Relaxed structures from a DFT study of CoI adsorbed on Co/Si-terminated CoSi(100)

They can include metastable forms and reference structures, such as a clean host or a free molecule. Learned potentials proposed many of the starting structures, and made any amorphous part.

A slab (Co49ISi48, net moment 1.9 μB), relaxed in rev-vdW-DF2 with the first 48 atoms held:
98
Lattice="12.4992 0 0 -3.1248 9.3744 0 0 0 22.5" pbc="T T F"
Co 0 2.219 6
Co 6.25 2.219 6
Co 3.125 5.344 6
Co 9.374 5.344 6
Co 0 8.469 6
Co 6.25 8.469 6
Si 0.983 0 6.055
Si 7.232 0 6.055
Si 4.107 3.125 6.055
Si 10.357 3.125 6.055
Si 0.983 6.25 6.055
Si 7.232 6.25 6.055
Si 4.687 0.58 6.874
Si 10.937 0.58 6.874
Co 2.468 1.562 6.929
Co 8.718 1.562 6.929
Si 1.562 3.704 6.874
Si 7.812 3.704 6.874
Co -0.657 4.687 6.929
Co 5.593 4.687 6.929
Si -1.562 6.829 6.874
Si 4.687 6.829 6.874
Co 2.468 7.812 6.929
Co 8.718 7.812 6.929
Co 4.687 2.468 8.21
Co 10.937 2.468 8.21
Co 1.562 5.593 8.21
Co 7.812 5.593 8.21
Co -1.562 8.718 8.21
Co 4.687 8.718 8.21
Si 0.58 1.562 8.264
Si 6.829 1.562 8.264
Si 3.704 4.687 8.264
Si 9.954 4.687 8.264
Si 0.58 7.812 8.264
Si 6.829 7.812 8.264
Co 5.344 0 9.139
Co 11.594 0 9.139
Si 3.125 0.983 9.084
Si 9.374 0.983 9.084
Co 2.219 3.125 9.139
Co 8.469 3.125 9.139
Si 0 4.107 9.084
Si 6.25 4.107 9.084
Co -0.906 6.25 9.139
Co 5.344 6.25 9.139
Si 3.125 7.232 9.084
Si 9.374 7.232 9.084
Co 0.009 2.219 10.427
Co 6.258 2.211 10.434
Co 9.382 5.338 10.428
Co 3.135 5.35 10.432
Co 0.008 8.463 10.424
Co 6.277 8.461 10.411
Si 4.108 3.136 10.495
Si 10.356 3.128 10.491
Si 7.236 6.245 10.491
Si 0.982 6.254 10.502
Si -2.142 9.372 10.492
Si 4.121 9.356 10.457
Si 4.679 0.566 11.313
Si 10.947 0.568 11.305
Co 2.473 1.546 11.297
Co 8.753 1.533 11.293
Si 1.562 3.705 11.305
Si 7.808 3.692 11.328
Co -0.647 4.664 11.314
Co 5.611 4.664 11.334
Si -1.56 6.819 11.305
Si 4.696 6.815 11.289
Co 2.469 7.819 11.34
Co 8.742 7.788 11.309
Co 4.697 2.455 12.611
Co 10.966 2.487 12.611
Co 1.604 5.62 12.626
Co 7.855 5.618 12.611
Co -1.508 8.744 12.622
Co 4.752 8.719 12.566
Si 6.87 1.449 12.651
Si 0.597 1.561 12.84
Si 6.872 7.807 12.842
Si 9.963 4.649 12.859
Si 3.739 4.676 12.866
Si 0.611 7.791 12.852
Si 3.161 0.963 13.448
Co 2.198 3.086 13.416
Co -0.926 6.199 13.409
Co 5.321 6.256 13.407
Co 8.467 9.327 13.41
Si 9.469 0.934 13.489
Co 8.428 3.04 13.465
Si 0.082 4.073 13.473
Si 3.218 7.199 13.472
Si 9.466 7.194 13.473
Co 2.208 9.307 13.535
Si 6.313 4.218 13.579
Co 6.371 2.265 14.611
I 5.445 0.449 16.084

A slab (Co49ISi48, net moment 1.7 μB), relaxed in rev-vdW-DF2 with the first 48 atoms held:
98
Lattice="12.4992 0 0 -3.1248 9.3744 0 0 0 22.5" pbc="T T F"
Co 0 2.219 6
Co 6.25 2.219 6
Co 3.125 5.344 6
Co 9.374 5.344 6
Co 0 8.469 6
Co 6.25 8.469 6
Si 0.983 0 6.055
Si 7.232 0 6.055
Si 4.107 3.125 6.055
Si 10.357 3.125 6.055
Si 0.983 6.25 6.055
Si 7.232 6.25 6.055
Si 4.687 0.58 6.874
Si 10.937 0.58 6.874
Co 2.468 1.562 6.929
Co 8.718 1.562 6.929
Si 1.562 3.704 6.874
Si 7.812 3.704 6.874
Co -0.657 4.687 6.929
Co 5.593 4.687 6.929
Si -1.562 6.829 6.874
Si 4.687 6.829 6.874
Co 2.468 7.812 6.929
Co 8.718 7.812 6.929
Co 4.687 2.468 8.21
Co 10.937 2.468 8.21
Co 1.562 5.593 8.21
Co 7.812 5.593 8.21
Co -1.562 8.718 8.21
Co 4.687 8.718 8.21
Si 0.58 1.562 8.264
Si 6.829 1.562 8.264
Si 3.704 4.687 8.264
Si 9.954 4.687 8.264
Si 0.58 7.812 8.264
Si 6.829 7.812 8.264
Co 5.344 0 9.139
Co 11.594 0 9.139
Si 3.125 0.983 9.084
Si 9.374 0.983 9.084
Co 2.219 3.125 9.139
Co 8.469 3.125 9.139
Si 0 4.107 9.084
Si 6.25 4.107 9.084
Co -0.906 6.25 9.139
Co 5.344 6.25 9.139
Si 3.125 7.232 9.084
Si 9.374 7.232 9.084
Co 0.023 2.217 10.422
Co 6.257 2.213 10.422
Co 3.136 5.338 10.425
Co 9.384 5.339 10.426
Co 0.014 8.463 10.423
Co 6.265 8.477 10.43
Si 7.233 0.003 10.498
Si 4.107 3.119 10.495
Si 10.368 3.116 10.49
Si 0.983 6.242 10.5
Si 7.229 6.258 10.473
Si -2.137 9.372 10.493
Si 4.698 0.563 11.304
Si 10.956 0.577 11.3
Co 2.496 1.529 11.312
Co 8.727 1.559 11.329
Si 1.571 3.688 11.31
Si 7.807 3.68 11.326
Co -0.627 4.661 11.322
Co 5.601 4.663 11.302
Si -1.546 6.824 11.302
Si 4.69 6.823 11.304
Co 2.481 7.78 11.316
Co 8.734 7.796 11.298
Co 4.753 2.487 12.618
Co 11.013 2.475 12.609
Co 1.607 5.599 12.621
Co 7.818 5.628 12.575
Co -1.52 8.72 12.611
Co 4.729 8.74 12.618
Si 9.906 4.702 12.687
Si 6.87 1.544 12.85
Si 3.739 4.674 12.841
Si 6.862 7.797 12.844
Si 0.63 1.54 12.851
Si 0.597 7.767 12.865
Co 2.25 3.058 13.405
Co 5.337 6.202 13.411
Co 2.211 9.313 13.406
Co 8.467 9.325 13.409
Si 3.231 0.927 13.466
Si 9.486 0.915 13.451
Co 8.476 3.041 13.534
Si 6.329 4.087 13.458
Co -0.97 6.181 13.465
Si 3.218 7.187 13.474
Si 9.43 7.203 13.484
Si 0.171 4.044 13.56
Co 10.73 4.146 14.647
I 8.96 3.1 16.092
